Relaxed structures: Cu3CSe

A uniaxial stress strained Cu3CSe along [100]. Positive strain is tensile. Indices refer to the conventional cell of the ordered crystal (Pmmm). The atoms and the rest of the lattice relaxed, so that the only stress is the imposed one.

Cu3CSe (Pmmm), +0.5% uniaxial strain along [100], relaxed in PBE (VASP):
{"group": "Pmmm", "cell": {"a": 2.804, "b": 3.832, "c": 6.501}, "sites": [["C", "1c", 0, 0, 0.5], ["Cu", "1g", 0, 0.5, 0.5], ["Cu", "2s", 0.5, 0, 0.2799], ["Se", "1f", 0.5, 0.5, 0]]}

Cu3CSe (Pmmm), +1% uniaxial strain along [100], relaxed in PBE (VASP):
{"group": "Pmmm", "cell": {"a": 2.818, "b": 3.833, "c": 6.482}, "sites": [["C", "1c", 0, 0, 0.5], ["Cu", "1g", 0, 0.5, 0.5], ["Cu", "2s", 0.5, 0, 0.2805], ["Se", "1f", 0.5, 0.5, 0]]}

Cu3CSe (Pmmm), +1.5% uniaxial strain along [100], relaxed in PBE (VASP):
{"group": "Pmmm", "cell": {"a": 2.832, "b": 3.834, "c": 6.461}, "sites": [["C", "1c", 0, 0, 0.5], ["Cu", "1g", 0, 0.5, 0.5], ["Cu", "2s", 0.5, 0, 0.2811], ["Se", "1f", 0.5, 0.5, 0]]}

Cu3CSe (Pmmm), +1.5% uniaxial strain along [100], other dimensions held, relaxed in PBE (VASP):
{"group": "Pmmm", "cell": {"a": 2.832, "b": 3.831, "c": 6.519}, "sites": [["C", "1c", 0, 0, 0.5], ["Cu", "1g", 0, 0.5, 0.5], ["Cu", "2s", 0.5, 0, 0.2821], ["Se", "1f", 0.5, 0.5, 0]]}
